Relaxed structures from a DFT study of B on Si's site next to interstitial Ni in Si (Fd-3m)

They can include metastable forms and reference structures, such as a clean host or a free molecule. Learned potentials proposed many of the starting structures, and made any amorphous part.

A periodic cell (BNiSi215, net moment 1 μB), relaxed in HSE06:
217
Lattice="16.3327 0 0 0 0 16.3327 0 -16.3327 0" pbc="T T T"
Si 11.723 -4.609 0.526
Si 14.142 -2.182 0.62
Si 6.125 -15.657 0.68
Si 11.565 -15.655 0.69
Si 0.687 -15.648 0.71
Si 3.403 -12.931 0.682
Si 8.846 -12.932 0.681
Si 14.289 -12.93 0.681
Si 0.679 -10.206 0.682
Si 6.135 -10.197 0.679
Si 11.569 -10.204 0.679
Si 3.401 -7.485 0.681
Si 8.881 -7.452 0.673
Si 14.29 -7.481 0.686
Si 0.666 -4.773 0.69
Si 6.13 -4.762 0.679
Si 3.394 -2.046 0.676
Si 8.859 -2.043 0.685
Si 4.766 -14.293 2.041
Si 10.204 -14.291 2.046
Si 2.041 -11.568 2.041
Si 7.487 -11.566 2.041
Si 12.927 -11.568 2.041
Si 4.766 -8.845 2.041
Si 10.211 -8.836 2.038
Si 15.649 -8.847 2.042
Si 2.039 -6.128 2.045
Si 7.496 -6.121 2.038
Si 12.924 -6.069 1.986
Si 4.761 -3.405 2.037
Si 10.264 -3.412 1.988
Si 15.618 -3.404 2.014
Si 7.488 -0.684 2.039
Si 12.924 -0.709 2.017
Si 15.644 -14.289 2.051
Si 2.045 -0.689 2.053
Si 3.406 -15.653 3.407
Si 8.843 -15.654 3.405
Si 14.286 -15.676 3.386
Si 0.68 -12.928 3.406
Si 6.125 -12.928 3.403
Si 11.568 -12.931 3.403
Si 3.404 -10.207 3.402
Si 8.851 -10.202 3.399
Si 14.289 -10.207 3.402
Si 0.678 -7.488 3.405
Si 6.13 -7.482 3.399
Si 11.576 -7.45 3.367
Si 3.401 -4.765 3.401
Si 8.881 -4.756 3.368
Si 14.29 -4.769 3.397
Si 0.657 -2.047 3.385
Si 6.125 -2.044 3.399
Si 11.56 -2.041 3.399
Si 12.927 -8.826 4.743
Si 7.504 -3.406 4.742
Si 2.041 -14.292 4.765
Si 7.485 -14.291 4.765
Si 12.929 -14.304 4.753
Si 4.763 -11.569 4.764
Si 10.209 -11.566 4.762
Si 15.649 -11.569 4.765
Si 2.041 -8.848 4.765
Si 7.487 -8.846 4.763
Si 4.766 -6.124 4.762
Si 10.211 -6.121 4.753
Si 15.649 -6.125 4.764
Si 2.03 -3.403 4.753
Si 12.928 -3.402 4.756
Si 4.766 -0.684 4.766
Si 10.203 -0.683 4.765
Si 15.649 -0.684 4.762
Si 0.679 -15.655 6.124
Si 6.125 -15.654 6.128
Si 11.566 -15.655 6.123
Si 3.402 -12.931 6.126
Si 8.848 -12.929 6.125
Si 14.288 -12.936 6.121
Si 0.679 -10.209 6.126
Si 6.126 -10.207 6.124
Si 11.571 -10.197 6.114
Si 3.404 -7.485 6.124
Si 8.851 -7.482 6.119
Si 14.289 -7.485 6.123
Si 0.679 -4.765 6.123
Si 6.135 -4.762 6.114
Si 11.569 -4.762 6.12
Si 3.398 -2.045 6.122
Si 8.843 -2.043 6.125
Si 14.287 -2.045 6.122
Si 4.763 -14.293 7.488
Si 10.207 -14.293 7.487
Si 15.65 -14.294 7.486
Si 2.04 -11.57 7.487
Si 7.485 -11.57 7.486
Si 12.929 -11.565 7.482
Si 4.763 -8.848 7.486
Si 10.209 -8.846 7.483
Si 15.649 -8.848 7.486
Si 2.041 -6.125 7.485
Si 7.487 -6.124 7.483
Si 12.927 -6.124 7.485
Si 4.77 -3.404 7.484
Si 10.206 -3.405 7.485
Si 15.649 -3.404 7.485
Si 2.04 -0.683 7.487
Si 7.483 -0.684 7.491
Si 12.927 -0.684 7.484
Si 3.402 -15.655 8.849
Si 8.846 -15.654 8.85
Si 14.287 -15.656 8.846
Si 0.677 -12.93 8.847
Si 6.124 -12.932 8.848
Si 11.568 -12.932 8.848
Si 3.402 -10.21 8.848
Si 8.848 -10.208 8.846
Si 0.68 -7.489 8.845
Si 6.125 -7.486 8.845
Si 11.568 -7.486 8.848
Si 3.403 -4.765 8.848
Si 8.846 -4.764 8.849
Si 14.289 -4.764 8.847
Si 0.675 -2.044 8.848
Si 11.568 -2.045 8.847
Si 14.288 -10.204 8.853
Si 6.128 -2.045 8.861
Si 2.041 -14.29 10.207
Si 7.484 -14.294 10.211
Si 12.932 -14.296 10.213
Si 4.763 -11.571 10.21
Si 10.207 -11.57 10.21
Si 15.65 -11.569 10.21
Si 2.041 -8.849 10.209
Si 7.485 -8.849 10.208
Si 12.929 -8.837 10.221
Si 4.766 -6.124 10.209
Si 10.204 -6.129 10.208
Si 15.644 -6.134 10.205
Si 2.035 -3.403 10.213
Si 7.501 -3.402 10.227
Si 12.922 -3.411 10.212
Si 4.757 -0.684 10.218
Si 10.205 -0.688 10.211
Si 15.648 -0.681 10.21
Si 6.127 -15.658 11.575
Si 11.558 -15.656 11.572
Si 0.672 -15.647 11.564
Si 3.402 -12.932 11.572
Si 8.846 -12.933 11.571
Si 14.287 -12.929 11.573
Si 0.679 -10.207 11.572
Si 6.125 -10.211 11.571
Si 11.566 -10.206 11.572
Si 3.406 -7.49 11.57
Si 8.843 -7.488 11.571
Si 14.286 -7.469 11.593
Si 0.688 -4.793 11.565
Si 6.125 -4.763 11.574
Si 11.565 -4.773 11.572
Si 3.389 -2.044 11.582
Si 8.875 -2.048 11.6
Si 14.288 -2.05 11.571
Si 4.757 -14.301 12.934
Si 10.205 -14.294 12.937
Si 15.648 -14.293 12.93
Si 2.04 -11.57 12.933
Si 7.483 -11.574 12.934
Si 12.927 -11.567 12.933
Si 4.766 -8.849 12.934
Si 10.203 -8.848 12.932
Si 15.649 -8.845 12.934
Si 2.045 -6.136 12.939
Si 7.488 -6.122 12.934
Si 15.617 -3.479 12.929
Si 4.76 -3.403 12.936
Si 2.008 -0.684 12.933
Si 7.493 -0.686 12.936
Si 12.924 -6.1 12.959
Si 10.255 -3.408 12.968
Si 12.89 -0.705 12.955
Si 3.389 -15.665 14.293
Si 8.875 -15.683 14.298
Si 14.288 -15.654 14.3
Si 0.675 -12.932 14.293
Si 6.128 -12.944 14.295
Si 11.568 -12.93 14.294
Si 3.398 -10.205 14.295
Si 8.843 -10.208 14.293
Si 14.287 -10.205 14.295
Si 0.657 -7.468 14.297
Si 6.125 -7.482 14.293
Si 11.56 -7.482 14.29
Si 3.394 -4.759 14.296
Si 8.859 -4.768 14.292
Si 0.637 -2.051 14.301
Si 6.127 -2.046 14.295
Si 14.142 -4.704 14.432
Si 11.672 -2.179 14.429
Ni 14.22 -2.243 14.493
Si 2.035 -14.296 15.652
Si 7.501 -14.31 15.652
Si 12.922 -14.295 15.66
Si 4.77 -11.567 15.654
Si 10.206 -11.568 15.655
Si 15.649 -11.568 15.654
Si 2.03 -8.836 15.653
Si 7.504 -8.826 15.655
Si 12.928 -8.839 15.652
Si 4.761 -6.12 15.655
Si 10.264 -6.071 15.661
Si 15.618 -6.097 15.653
Si 2.016 -3.409 15.659
Si 7.497 -3.403 15.652
B 12.936 -3.425 15.674
Si 4.76 -0.686 15.652
Si 10.255 -0.718 15.658
Si 15.617 -0.679 15.729

A periodic cell (BNiSi215, charge -1), relaxed in HSE06:
217
Lattice="16.3327 0 0 0 0 16.3327 0 -16.3327 0" pbc="T T T"
Si 11.708 -4.626 0.543
Si 14.126 -2.208 0.573
Si 0.651 -15.683 0.677
Si 6.129 -15.655 0.679
Si 11.572 -15.664 0.679
Si 3.396 -12.938 0.677
Si 8.852 -12.932 0.678
Si 14.29 -12.935 0.676
Si 0.679 -10.205 0.679
Si 6.133 -10.202 0.677
Si 11.574 -10.201 0.676
Si 3.402 -7.482 0.678
Si 8.876 -7.458 0.672
Si 14.295 -7.47 0.682
Si 0.67 -4.762 0.679
Si 6.133 -4.76 0.676
Si 3.399 -2.044 0.676
Si 8.864 -2.039 0.682
Si 4.764 -14.293 2.038
Si 10.214 -14.295 2.036
Si 15.648 -14.299 2.039
Si 2.041 -11.57 2.038
Si 7.49 -11.568 2.038
Si 12.932 -11.568 2.037
Si 4.766 -8.844 2.038
Si 10.213 -8.838 2.037
Si 15.65 -8.842 2.037
Si 2.039 -6.12 2.036
Si 7.496 -6.121 2.037
Si 12.919 -6.077 1.993
Si 4.766 -3.402 2.037
Si 10.257 -3.415 1.993
Si 15.61 -3.393 1.992
Si 2.035 -0.686 2.039
Si 7.492 -0.684 2.037
Si 12.941 -0.724 1.992
Si 3.401 -15.655 3.398
Si 8.85 -15.653 3.4
Si 14.284 -15.68 3.374
Si 0.679 -12.933 3.398
Si 6.127 -12.93 3.399
Si 11.572 -12.932 3.398
Si 3.404 -10.207 3.399
Si 8.853 -10.204 3.398
Si 14.292 -10.205 3.399
Si 0.681 -7.484 3.4
Si 6.13 -7.481 3.398
Si 11.579 -7.458 3.374
Si 3.402 -4.762 3.398
Si 8.876 -4.756 3.374
Si 14.295 -4.766 3.387
Si 0.654 -2.05 3.374
Si 6.129 -2.042 3.399
Si 11.568 -2.039 3.387
Si 12.934 -14.306 4.748
Si 12.929 -8.832 4.748
Si 2.028 -3.4 4.748
Si 7.502 -3.405 4.748
Si 12.933 -3.401 4.749
Si 2.042 -14.292 4.761
Si 7.49 -14.292 4.761
Si 4.766 -11.568 4.761
Si 10.212 -11.568 4.76
Si 15.651 -11.569 4.76
Si 2.042 -8.845 4.761
Si 7.489 -8.845 4.761
Si 4.766 -6.122 4.76
Si 10.213 -6.121 4.754
Si 15.65 -6.121 4.758
Si 4.765 -0.683 4.76
Si 10.213 -0.684 4.758
Si 15.65 -0.684 4.754
Si 0.678 -15.656 6.12
Si 6.128 -15.654 6.123
Si 11.571 -15.655 6.121
Si 3.404 -12.93 6.122
Si 8.851 -12.93 6.124
Si 14.29 -12.936 6.116
Si 0.68 -10.206 6.123
Si 6.128 -10.206 6.123
Si 11.574 -10.202 6.118
Si 3.404 -7.483 6.124
Si 8.853 -7.481 6.12
Si 14.292 -7.482 6.121
Si 0.679 -4.763 6.121
Si 6.133 -4.76 6.118
Si 11.574 -4.76 6.118
Si 3.398 -2.044 6.116
Si 8.852 -2.042 6.121
Si 14.29 -2.044 6.119
Si 4.767 -14.291 7.484
Si 10.212 -14.293 7.486
Si 15.651 -14.291 7.483
Si 2.043 -11.567 7.484
Si 7.489 -11.568 7.485
Si 12.932 -11.57 7.486
Si 4.766 -8.845 7.485
Si 10.212 -8.844 7.484
Si 15.651 -8.844 7.485
Si 2.041 -6.122 7.486
Si 7.49 -6.122 7.484
Si 12.932 -6.12 7.485
Si 4.764 -3.402 7.486
Si 10.214 -3.402 7.485
Si 15.652 -3.402 7.485
Si 2.043 -0.683 7.483
Si 7.49 -0.683 7.485
Si 12.932 -0.683 7.485
Si 3.406 -15.653 8.844
Si 8.852 -15.655 8.85
Si 14.293 -15.653 8.848
Si 0.681 -12.928 8.844
Si 6.128 -12.93 8.847
Si 3.404 -10.206 8.847
Si 8.851 -10.207 8.846
Si 0.679 -7.482 8.85
Si 6.127 -7.483 8.846
Si 11.572 -7.482 8.849
Si 8.852 -4.762 8.849
Si 0.681 -2.041 8.848
Si 11.574 -12.938 8.855
Si 14.29 -10.2 8.852
Si 3.396 -4.76 8.855
Si 14.29 -4.76 8.851
Si 6.134 -2.044 8.852
Si 11.575 -2.044 8.851
Si 2.046 -14.288 10.205
Si 7.489 -14.292 10.209
Si 12.93 -14.309 10.226
Si 4.767 -11.567 10.208
Si 10.212 -11.57 10.209
Si 15.651 -11.567 10.208
Si 2.042 -8.845 10.209
Si 7.489 -8.845 10.208
Si 12.934 -8.831 10.222
Si 4.765 -6.122 10.209
Si 10.214 -6.12 10.212
Si 15.648 -6.123 10.216
Si 2.025 -3.404 10.226
Si 7.503 -3.4 10.222
Si 12.934 -3.4 10.221
Si 4.768 -0.683 10.208
Si 10.212 -0.686 10.215
Si 15.656 -0.678 10.207
Si 6.13 -15.656 11.572
Si 11.573 -15.683 11.599
Si 0.686 -15.648 11.565
Si 3.406 -12.928 11.57
Si 8.852 -12.933 11.572
Si 14.293 -12.931 11.57
Si 0.678 -10.204 11.572
Si 6.128 -10.206 11.57
Si 11.571 -10.205 11.571
Si 3.401 -7.482 11.572
Si 8.85 -7.484 11.569
Si 14.284 -7.458 11.597
Si 0.651 -4.761 11.599
Si 6.129 -4.763 11.571
Si 11.572 -4.762 11.58
Si 8.876 -2.05 11.597
Si 3.403 -2.041 11.57
Si 14.3 -2.034 11.577
Si 4.768 -14.291 12.932
Si 10.212 -14.299 12.935
Si 15.656 -14.291 12.927
Si 2.043 -11.567 12.932
Si 7.49 -11.569 12.932
Si 12.932 -11.569 12.932
Si 4.765 -8.844 12.932
Si 10.213 -8.842 12.933
Si 15.65 -8.838 12.933
Si 2.035 -6.123 12.935
Si 7.492 -6.121 12.933
Si 4.765 -3.402 12.932
Si 2.043 -0.678 12.927
Si 7.496 -0.684 12.933
Si 12.941 -6.076 12.973
Si 10.258 -3.393 12.973
Si 15.604 -3.419 12.979
Si 12.915 -0.73 12.979
Si 3.403 -15.653 14.29
Si 8.876 -15.68 14.299
Si 14.3 -15.661 14.284
Si 0.681 -12.931 14.29
Si 6.134 -12.936 14.293
Si 11.575 -12.935 14.293
Si 3.398 -10.2 14.293
Si 8.852 -10.205 14.291
Si 14.29 -10.202 14.293
Si 0.654 -7.458 14.299
Si 6.129 -7.482 14.291
Si 11.568 -7.47 14.288
Si 3.399 -4.76 14.293
Si 8.864 -4.766 14.288
Si 0.673 -2.034 14.283
Si 6.132 -2.044 14.293
Si 14.126 -4.657 14.457
Ni 14.04 -2.294 14.543
Si 11.677 -2.208 14.457
Si 7.503 -14.306 15.649
Si 12.934 -14.304 15.649
Si 2.028 -8.831 15.649
Si 15.61 -6.076 15.642
Si 2.03 -3.4 15.649
Si 10.258 -0.724 15.642
Si 2.025 -14.309 15.653
Si 4.764 -11.57 15.651
Si 10.214 -11.568 15.651
Si 15.652 -11.569 15.651
Si 7.503 -8.832 15.654
Si 12.933 -8.832 15.65
Si 4.766 -6.12 15.651
Si 10.257 -6.077 15.664
B 12.876 -3.458 15.707
Si 7.502 -3.401 15.651
Si 4.765 -0.683 15.651
Si 15.604 -0.73 15.668
